Relaxed point defects in GeSi3 (P-4m2)

Each is one defect in a periodic cell, named by the atoms that it adds and removes. Nearby atoms may have rearranged, and its site needn't be the most stable one. Unless it was free, the lattice is the bulk crystal's, which may come from another functional.

One interstitial Zn atom (Ge12Si36Zn, charge +2), loosely relaxed in HSE06:
49
Lattice="-3.8848 -7.7696 -5.4928 3.8848 -7.7696 5.4928 -7.7696 3.8848 5.4928" pbc="T T T"
Si -5.909 -5.862 -2.682
Si -1.946 -5.756 -2.622
Si -5.738 -3.852 -1.472
Si -1.955 -11.63 -1.419
Si -5.821 -7.805 -1.376
Si -1.941 -7.761 -1.385
Si -1.937 -3.783 -1.368
Ge -0.02 -11.633 -0.013
Ge -7.757 -7.788 0.021
Ge -3.882 -7.771 0.012
Ge -7.625 -3.961 -0.037
Ge -3.879 -3.897 0.029
Ge 0.01 -3.884 0.015
Zn -9.706 -2.814 0.609
Si -0.125 -13.537 1.447
Si -3.882 -9.718 1.384
Si -0.004 -9.696 1.379
Si -7.751 -5.859 1.421
Si -3.878 -5.846 1.409
Si -0.016 -5.824 1.395
Si 0.001 -1.951 1.415
Si -3.861 -1.947 1.396
Si -7.638 -1.897 1.465
Si -5.823 -9.726 2.721
Si -1.942 -9.68 2.713
Si -9.704 -5.793 2.742
Si -1.944 -5.825 2.749
Si -5.81 -5.858 2.76
Si -5.734 -1.992 2.827
Si -1.937 -1.951 2.756
Si -5.819 -11.735 3.959
Si 1.853 -7.719 4.005
Si -5.83 -7.809 4.095
Si -1.941 -7.767 4.076
Si -5.814 -3.941 4.118
Si -1.94 -3.892 4.083
Si -5.815 -0.036 4.122
Ge 3.744 -7.83 5.442
Ge -3.875 -7.771 5.486
Ge -0.019 -7.777 5.497
Ge -7.762 -3.871 5.493
Ge -3.867 -3.894 5.497
Ge -0.004 -3.875 5.48
Si -3.889 -5.833 6.88
Si -0.001 -5.824 6.861
Si -3.887 -1.961 6.89
Si -1.941 -5.936 8.198
Si -5.833 -5.795 8.207
Si -5.836 -1.889 8.204
